Relaxed structures: amorphous Hf58Sr23Si19 oxide

A learned potential made each cell by melting and quenching, and DFT then relaxed it at 0 K.

A cell of the glass, with its volume free (Hf21O64Si7Sr8), relaxed in r2SCAN+rVV10:
100
Lattice="11.1448 0 0 0 11.1448 0 0 0 11.1448" pbc="T T T"
O 2.125 7.33 0.339
Si 1.815 2.21 0.441
O 8.446 9.59 0.376
O 0.168 2.319 0.499
O 2.398 3.666 0.692
Hf 5.841 5.828 0.778
O 5.081 7.648 0.797
Hf 0.56 8.76 0.794
Hf 6.398 9.205 0.842
O 8.777 4.213 0.892
O 4.998 10.592 0.893
O 2.673 1.165 1.343
O 0.03 10.573 1.329
O 6.323 3.499 1.351
O 8.671 1.868 1.537
Hf 9.026 6.521 1.552
Hf 9.284 11.121 1.592
O 10.236 8.011 1.96
Hf 10.202 3.077 2.085
Si 7.654 3.965 2.093
Sr 4.198 3.014 2.237
Hf 3.114 7.13 2.174
O 4.524 5.589 2.281
O 7.222 10.65 2.325
O 7.275 5.565 2.425
O 7.384 8.127 2.429
O 10.323 5.19 2.516
O 1.41 8.441 2.753
Sr 2.714 10.491 3.103
O 10.534 1.31 3.193
O 2.017 5.809 3.223
O 4.061 8.341 3.341
Si 7.67 9.478 3.363
O 9.275 9.839 3.447
O 8.475 3.581 3.459
Hf 10.846 8.606 3.925
O 0.19 3.481 4.02
Sr 5.809 6.923 4.15
O 4.246 0.984 4.178
O 9.208 7.002 4.26
Hf 9.666 5.112 4.438
Si 0.133 1.873 4.521
O 1.708 1.437 4.643
O 3.366 3.464 4.577
O 6.86 9.325 4.723
Hf 1.87 4.813 4.839
O 0.682 10.174 4.774
Si 3.251 1.9 5.03
O 0.069 5.482 5.702
O 10.456 1.833 5.917
O 10.841 8.162 6.017
O 2.541 6.226 6.098
O 9.342 10.377 6.142
Sr 5.601 0.053 6.171
O 8.966 4.272 6.183
O 7.254 2.021 6.294
O 6.173 5.427 6.283
Sr 8.193 8.232 6.388
O 3.576 1.681 6.605
O 1.381 3.527 6.626
Hf 0.209 10.16 6.722
Hf 8.775 0.936 6.982
Hf 7.147 3.951 7.083
Hf 0.925 6.903 7.104
O 5.896 9.03 7.325
Hf 10.629 3.877 7.357
O 1.565 8.867 7.612
O 1.102 0.664 7.798
Sr 4.302 6.037 7.877
Hf 2.232 2.333 7.982
O 10.662 5.742 8.237
O 7.56 0.146 8.388
O 9.506 2.293 8.365
O 10.177 10.757 8.435
O 5.934 3.203 8.555
O 8.107 4.763 8.715
O 8.759 8.125 8.71
O 3.394 3.748 8.83
O 2.05 6.561 8.762
Si 5.298 9.287 8.788
O 0.534 3.174 8.99
O 4.413 10.68 8.97
O 4.25 8.098 9.159
Hf 10.953 1.218 9.481
Hf 8.993 6.345 9.519
Hf 2.234 8.434 9.542
Hf 8.579 9.989 9.539
Si 4.757 3.431 9.651
O 6.503 9.335 9.923
O 0.235 8.637 10
O 1.996 1.465 10.081
Sr 7.663 2.43 10.393
O 5.072 4.872 10.363
Sr 1.165 5.205 10.488
O 9.389 0.563 10.603
O 4.706 2.117 10.593
Hf 3.751 0.209 10.787
O 2.407 9.875 11.013
O 10.212 6.273 11.058
O 7.612 6.635 11.102

A cell of the glass, with its volume free (Hf21O65Si7Sr9), relaxed in r2SCAN+rVV10:
102
Lattice="11.0802 0 0 0 11.0802 0 0 0 11.0802" pbc="T T T"
Hf 7.773 6.134 0.149
O 3.851 4.902 0.244
Hf 7.761 9.579 0.228
O 9.028 7.969 0.34
O 3.101 9.899 0.321
O 9.455 2.252 0.407
O 4.056 7.732 0.566
Hf 10.46 0.505 0.784
O 5.877 9.822 0.761
O 6.303 4.67 0.869
O 8.972 4.937 1.115
O 1.549 7.633 1.233
Hf 10.554 3.738 1.266
Si 2.807 8.595 1.302
Hf 4.951 6.141 1.487
O 6.719 7.065 1.639
O 8.598 10.742 1.668
O 2.653 1.13 1.752
Hf 3.355 3.136 1.782
O 1.555 4.024 1.967
O 0.504 10.39 1.953
O 11.065 1.967 2.31
Sr 4.801 10.944 2.545
Sr 7.416 3.378 2.659
Sr 10.764 8.032 2.77
O 3.017 9.248 2.811
O 4.35 4.695 2.92
O 5.05 2.264 2.989
O 4.165 7.065 3.138
Hf 1.128 0.655 3.303
O 10.286 4.417 3.317
Hf 8.333 10.664 3.669
O 2.74 2.564 3.88
O 6.482 10.151 3.924
Hf 1.012 3.885 4.028
Sr 6.508 7.608 4.033
Si 3.83 5.78 4.067
O 8.801 8.771 4.095
O 10.422 0.027 4.17
O 7.543 5.197 4.203
O 8.155 1.548 4.274
Si 2.674 9.093 4.449
Si 4.298 2.304 4.475
O 2.392 5.268 4.542
O 1.558 7.931 4.685
O 2.045 10.568 4.721
O 0.521 2.188 5.041
Hf 9.16 5.234 5.232
O 10.123 7.041 5.228
O 4.356 0.916 5.252
O 4.042 8.895 5.322
O 4.734 3.497 5.496
O 4.557 6.14 5.469
Hf 9.74 1.327 5.551
O 0.251 4.914 5.716
O 9.287 3.327 6.091
O 8.712 10.649 6.095
Hf 8.981 8.618 6.201
O 7.07 8.079 6.259
Sr 6.074 10.584 6.311
Hf 0.782 6.982 6.406
Sr 2.213 0.827 6.756
Hf 3.722 4.61 6.909
O 8.207 5.831 6.963
Hf 4.028 7.75 7.045
Sr 6.906 3.695 7.091
O 2.045 8.764 7.146
O 2.125 3.348 7.166
Hf 0.099 3.508 7.193
O 2.56 6.255 7.255
O 10.782 1.485 7.37
O 10.62 8.188 7.43
O 5.149 6.22 7.781
O 6.607 1.347 7.909
Hf 6.964 7.068 8.139
O 5.405 8.881 8.064
O 0.298 5.506 8.194
O 8.382 8.636 8.329
O 4.679 3.726 8.39
Si 2.011 9.124 8.745
O 9.763 3.676 8.771
O 2.183 10.71 8.927
Sr 9.098 1.341 9.119
O 3.319 8.203 9.172
Si 6.134 0.894 9.398
Si 10.328 5.067 9.369
O 6.851 5.242 9.525
Hf 9.951 8.373 9.507
O 4.67 0.168 9.63
O 9.322 6.317 9.625
O 0.863 8.434 9.646
O 7.191 10.791 9.796
Hf 4.954 9.128 10.128
O 6.609 7.862 10.16
O 6.422 2.187 10.347
Hf 5.367 3.89 10.255
Sr 2.095 6.23 10.287
O 9.722 10.266 10.364
Hf 2.716 0.711 10.74
O 0.821 1.194 10.659
O 0.157 4.763 10.692
O 3.798 2.432 10.986

A cell of the glass, with its volume free (Hf21O64Si7Sr8), relaxed in r2SCAN+rVV10:
100
Lattice="11.1849 0 0 0 11.1849 0 0 0 11.1849" pbc="T T T"
O 7.354 1.635 0.099
O 1.882 4.664 0.103
O 8.634 9.987 0.198
Si 0.264 4.384 0.293
O 4.348 8.061 0.292
Hf 3.153 6.477 0.398
O 4.652 5.058 0.506
Hf 1.005 9.41 0.549
Hf 2.795 0.892 0.666
Hf 6.001 0.401 0.875
Hf 8.709 6.058 0.966
O 10.794 5.676 1.103
O 7.413 7.596 1.095
O 0.043 3.092 1.276
O 10.589 8.558 1.298
O 1.049 0.16 1.398
Hf 7.487 3.083 1.516
O 3.174 2.589 1.752
Hf 10.554 1.314 1.924
O 4.147 11.086 1.889
Hf 8.417 9.096 2.092
O 2.324 6.358 2.288
O 7.016 10.59 2.263
O 5.917 2.169 2.402
O 7.834 4.832 2.429
O 1.853 8.978 2.39
O 8.876 2.192 2.616
Hf 0.209 7.157 2.656
O 9.302 7.071 2.809
O 9.708 10.592 2.889
Sr 6.255 6.296 3.416
Hf 3.185 10.151 3.355
Hf 4.318 2.683 3.566
O 4.375 4.71 3.758
O 0.389 5.524 3.84
O 0.139 1.123 3.855
O 2.31 3.196 4.022
Hf 2.354 5.139 3.974
O 7.364 8.645 4.003
O 4.592 8.974 4.045
Sr 9.688 4.041 4.14
O 3.462 0.929 4.28
O 11.127 8.255 4.316
Hf 11.009 10.2 4.39
Sr 7.562 0.805 4.497
O 1.775 10.466 4.84
Si 6.036 9.063 4.869
Hf 1.62 1.589 5.088
O 7.729 5.455 5.173
O 5.6 2.353 5.312
Sr 9.161 7.331 5.471
O 0.377 3.129 5.687
O 6.064 10.406 5.705
O 8.479 2.697 5.777
O 5.877 7.691 5.799
O 1.985 5.326 6.008
O 9.994 10.253 6.062
Hf 7.422 4.089 6.533
Si 0.673 4.423 6.582
O 3.621 3.214 6.674
O 10.491 5.266 6.714
Sr 3.518 10.223 6.802
Si 5.034 2.332 6.86
O 1.644 0.984 7.028
O 5.275 5.359 7.048
Si 5.254 7.016 7.134
O 3.593 7.223 7.132
O 4.326 1.1 7.678
Hf 3.275 5.071 7.707
O 1.248 9.237 7.731
O 6.234 2.92 7.784
O 1.464 3.856 7.942
O 9.616 7.954 7.925
Hf 10.517 9.676 7.908
O 8.363 4.738 8.184
Hf 2.594 2.135 8.32
O 6.098 7.364 8.429
O 0.802 6.432 8.509
Hf 10.044 5.905 8.745
Hf 2.196 7.773 8.745
O 9.089 10.931 8.916
O 3.854 9.083 8.978
O 3.901 3.672 9.12
Sr 8.74 2.556 9.467
O 3.392 6.16 9.472
Sr 6.212 5.19 9.576
Sr 7.519 8.632 9.74
O 10.639 4.329 10.053
O 11.037 9.984 10.084
O 8.936 6.678 10.219
O 2.118 1.967 10.261
Si 4.232 9.372 10.515
Si 9.645 10.815 10.455
O 5.634 10.172 10.657
O 1.732 7.787 10.775
O 2.879 10.237 10.956
O 10.02 1.032 11.14
O 4.591 1.658 11.05
Hf 3.614 3.476 11.108
O 7.896 4.328 11.145

A cell of the glass, with its volume free (Hf21O64Si7Sr8), relaxed in r2SCAN+rVV10:
100
Lattice="11.0622 0 0 0 11.0622 0 0 0 11.0622" pbc="T T T"
Hf 6.227 6.749 0.303
O 7.212 8.392 0.258
Hf 0.557 6.75 0.386
O 1.32 2.096 0.536
O 10.739 4.961 0.605
O 2.299 5.845 0.691
O 7.102 3.289 0.81
Hf 8.4 1.595 1.126
O 10.123 8.214 1.091
O 4.395 1.754 1.307
O 3.471 10.139 1.284
Sr 0.733 10.582 1.305
O 4.597 4.478 1.542
O 4.637 7.542 1.498
O 9.068 10.793 1.633
O 9.982 2.597 1.76
O 6.941 5.943 1.987
Si 3.693 0.493 2.075
Hf 3.593 5.976 2.242
Hf 5.701 2.913 2.314
Sr 9.053 4.833 2.383
O 0.442 6.833 2.68
Si 10.285 7.966 2.735
O 7.267 1.689 2.761
O 2.333 0.903 2.864
Hf 4.525 9.036 2.928
Sr 0.884 2.765 3.099
O 4.74 0.014 3.236
O 6.4 8.629 3.288
O 8.983 7.319 3.386
O 10.845 9.319 3.426
O 2.459 4.852 3.556
Sr 7.87 10.5 3.721
O 3.05 7.952 3.791
O 5.029 6.064 3.906
Hf 6.983 6.766 3.854
O 5.185 3.167 4.233
O 10.673 4.718 4.414
Hf 1.148 5.971 4.589
O 10.794 0.809 4.657
O 7.951 5.028 4.784
Sr 3.123 1.044 5.194
Hf 4.242 4.707 5.215
O 4.642 9.499 5.326
Hf 0 9.817 5.425
O 6.565 0.406 5.481
O 0.818 7.773 5.54
O 9.031 9.564 5.623
O 6.968 7.388 5.736
O 2.845 6.177 5.805
O 2.961 3.353 5.938
Hf 3.025 8.266 5.864
O 1.979 10.06 5.895
Si 10.486 1.63 6.045
O 9.343 2.779 6.043
Hf 9.398 4.863 6.089
Si 5.634 10.446 6.225
Sr 6.826 2.642 6.389
O 0.848 2.153 6.588
O 0.569 5.242 6.744
O 5.352 4.746 6.858
O 9.528 6.722 7.005
Si 6.24 7.811 7.045
O 4.578 0.312 7.103
O 10.138 0.418 7.07
O 4.634 7.571 7.119
O 6.515 9.432 7.222
Hf 1.795 3.767 7.528
O 10.83 9.153 7.475
Hf 8.828 9.96 7.529
Hf 0.402 7.265 7.611
O 7.662 0.445 8.113
O 8.42 4.62 8.118
O 2.281 7.893 8.086
O 6.739 6.949 8.323
Hf 4.724 5.829 8.465
Si 3.982 0.569 8.618
O 3.158 1.941 8.62
O 3.009 4.895 8.684
Sr 0.792 0.588 8.775
Hf 8.707 6.634 8.887
O 2.951 10.449 9.049
O 6.45 2.432 9.06
O 0.677 3.231 9.112
O 8.672 8.686 9.091
Si 6.769 0.86 9.373
O 10.788 6.745 9.481
O 5.26 0.259 9.564
Hf 3.07 8.605 9.789
Hf 7.515 3.914 9.915
O 4.582 7.357 9.932
O 5.692 4.975 9.985
O 9.05 2.591 10.331
O 10.379 10.594 10.287
O 8.087 5.788 10.588
O 7.52 0.329 10.719
Sr 3.329 3.433 10.716
Hf 10.893 3.162 10.906
O 1.584 8.456 10.987
Hf 8.808 9.637 11.041

A cell of the glass, with its volume free (Hf21O65Si7Sr9), relaxed in r2SCAN+rVV10:
102
Lattice="11.122 0 0 0 11.122 0 0 0 11.122" pbc="T T T"
O 10.14 8.043 0.071
O 7.796 9.893 0.191
O 2.613 8.312 0.252
Hf 10.17 1.913 0.511
O 1.04 1.301 0.554
O 3.844 1.597 0.558
O 6.987 7.215 0.652
O 8.609 3.359 0.804
Sr 1.285 5.985 0.796
O 5.027 10.394 0.91
O 9.958 0.071 1.261
Hf 4.189 3.663 1.361
O 10.097 5.75 1.379
Hf 8.837 7.298 1.435
Si 2.563 8.699 1.841
O 7.236 1.24 1.943
O 1.927 10.199 1.895
Hf 8.197 10.514 2.031
Hf 2.291 1.119 2.109
O 3.973 5.408 2.33
Hf 9.29 4.347 2.454
Si 4.917 10.202 2.521
O 10.4 2.544 2.555
O 2.665 3.041 2.608
O 1.55 7.719 2.552
O 4.028 8.787 2.596
O 5.478 2.89 2.697
O 8.993 8.746 2.792
Sr 5.734 7.032 2.941
O 8.039 5.938 2.987
O 6.389 9.823 3.042
O 3.987 0.264 3.139
Si 6.764 2.1 3.284
O 1.01 5.168 3.25
O 0.901 0.836 3.644
O 7.851 3.3 3.582
O 9.312 0.329 3.753
Si 10.521 1.449 3.778
Sr 0.171 9.342 3.815
Hf 2.907 4.926 3.96
O 9.899 4.685 4.47
Si 0.145 5.568 4.589
O 6.808 1.253 4.694
O 10.948 7.111 4.86
Hf 7.763 4.851 5.018
O 6.021 5.736 5.004
O 3.491 6.573 5.022
O 10.207 2.003 5.288
O 3.746 3.684 5.282
Sr 2.824 0.422 5.394
O 1.252 5.016 5.719
Sr 8.731 8.096 5.73
Hf 8.519 0.646 5.839
O 6.148 8.213 6.026
O 1.354 9.748 5.988
O 9.753 10.25 6.108
O 1.608 2.19 6.415
O 7.311 3.619 6.457
O 8.477 5.939 6.54
Hf 4.907 6.616 6.452
Sr 1.67 7.351 6.729
Hf 2.626 3.845 6.884
O 4.521 11.104 6.887
Sr 5.837 1.963 7.339
Hf 10.87 2.333 7.273
Hf 5.609 9.613 7.341
O 7.256 10.85 7.421
O 9.046 1.541 7.469
O 10.546 8.048 7.502
O 3.992 8.221 7.549
Hf 0.152 10.005 7.536
O 3.408 5.624 7.706
Hf 7.909 4.758 8.086
O 0.431 0.794 8.343
O 3.947 3.171 8.343
O 9.825 3.986 8.3
O 6.043 5.843 8.278
O 1.089 3.763 8.358
O 7.875 8.502 8.794
O 1.6 9.051 8.824
O 7.092 3.229 9.081
O 9.912 9.91 9.24
Si 11.047 4.448 9.303
Hf 9.75 7.634 9.265
O 5.558 9.208 9.372
Hf 4.363 4.888 9.455
O 0.078 6.03 9.498
Hf 3.469 8.727 9.537
Hf 8.073 10.58 9.471
O 8.332 6.157 9.578
Sr 2.217 1.984 9.698
Hf 6.528 7.346 9.842
O 3.469 10.798 9.968
O 5.947 0.908 10.148
O 4.485 6.886 10.063
O 8.7 1.282 10.323
O 11.085 3.528 10.633
O 3.017 4.367 10.84
Si 4.623 0.335 10.908
Hf 7.089 2.525 10.874
O 5.61 3.996 11.026
Sr 0.524 9.994 10.983

A cell of the glass, with its volume free (Hf21O64Si7Sr8), relaxed in r2SCAN+rVV10:
100
Lattice="11.0467 0 0 0 11.0467 0 0 0 11.0467" pbc="T T T"
O 5.374 9.456 0.018
O 7.395 8.088 0.137
Hf 5.434 7.293 0.311
O 8.015 10.414 0.274
Hf 9.474 8.626 0.58
Sr 1.252 0.554 0.772
Hf 5.263 1.681 0.756
Hf 2.11 7.289 0.918
O 2.709 9.33 0.971
O 6.953 3.063 1.305
O 10.348 3.988 1.257
O 3.932 6.483 1.488
O 0.275 7.984 1.53
Hf 6.643 9.639 1.654
O 10.313 10.358 1.707
Sr 8.871 1.459 1.771
Sr 2.946 3.958 1.904
O 6.476 0.551 2.071
O 6.014 7.705 2.234
O 1.456 5.895 2.27
O 4.143 1.835 2.409
O 8.398 8.954 2.542
Si 3.093 9.696 2.547
O 0.636 2.087 2.624
O 5.109 4.498 2.745
O 4.669 10.008 2.782
O 2.182 10.916 3.041
Si 9.689 9.913 3.143
Hf 6.927 3.835 3.26
Hf 10.87 3.843 3.308
O 2.658 8.289 3.323
O 8.922 3.591 3.384
Hf 4.976 6.346 3.411
Hf 0.71 7.338 3.572
Hf 5.23 0.824 3.827
O 9.019 0.076 3.911
O 10.434 8.787 4.004
O 2.105 3.516 4.213
Hf 1.775 1.45 4.313
O 6.547 2.262 4.341
O 6.772 5.645 4.331
O 10.851 5.697 4.395
O 3.367 5.965 4.642
Sr 7.63 8.05 4.721
O 5.24 7.778 4.897
O 10.851 2.589 4.981
O 3.785 1.152 5.199
O 6.087 10.669 5.294
Hf 3.367 7.928 5.543
O 1.267 7.584 5.555
O 1.145 0.386 5.774
Sr 8.201 1.099 5.872
Hf 2.733 4.44 5.894
O 3.241 9.747 6.252
Hf 10.894 6.236 6.422
O 9.308 7.474 6.364
Si 10.967 2.957 6.565
O 4.396 3.955 6.577
Hf 4.744 0.029 6.778
O 10.237 4.396 6.794
Sr 5.948 5.644 6.828
O 1.51 3.04 6.925
O 4.063 7.132 7.24
O 1.711 5.703 7.275
O 6.136 1.449 7.431
O 10.177 1.798 7.357
O 10.582 10.051 7.428
Hf 1.505 10.481 7.447
Hf 9.403 8.6 8.07
O 3.278 0.347 8.22
O 8.292 10.6 8.311
O 10.603 6.858 8.477
O 7.512 8.108 8.514
O 5.262 9.87 8.489
Hf 2.747 6.838 8.651
O 2.208 8.877 8.69
Si 6.706 2.012 8.832
Hf 9.91 0.695 8.972
O 8.282 2.231 9.019
Sr 2.721 2.511 9.017
O 6.12 3.6 8.988
O 0.887 0.53 9.12
O 3.837 5.122 9.168
Hf 6.993 9.716 9.597
O 10.656 4.454 9.798
Hf 3.705 9.968 9.816
Si 5.059 4.438 9.942
Si 10.804 6.094 9.908
O 10.044 9.359 9.928
O 6.197 1.045 10.039
O 1.324 6.406 10.303
O 3.741 7.686 10.278
O 6.054 5.567 10.561
O 10.25 1.922 10.713
Sr 8.209 4.342 10.663
O 3.667 0.615 10.913
O 9.659 6.635 10.891
O 1.571 3.07 11.042
Si 0.008 3.336 10.999
O 4.447 3.363 10.964
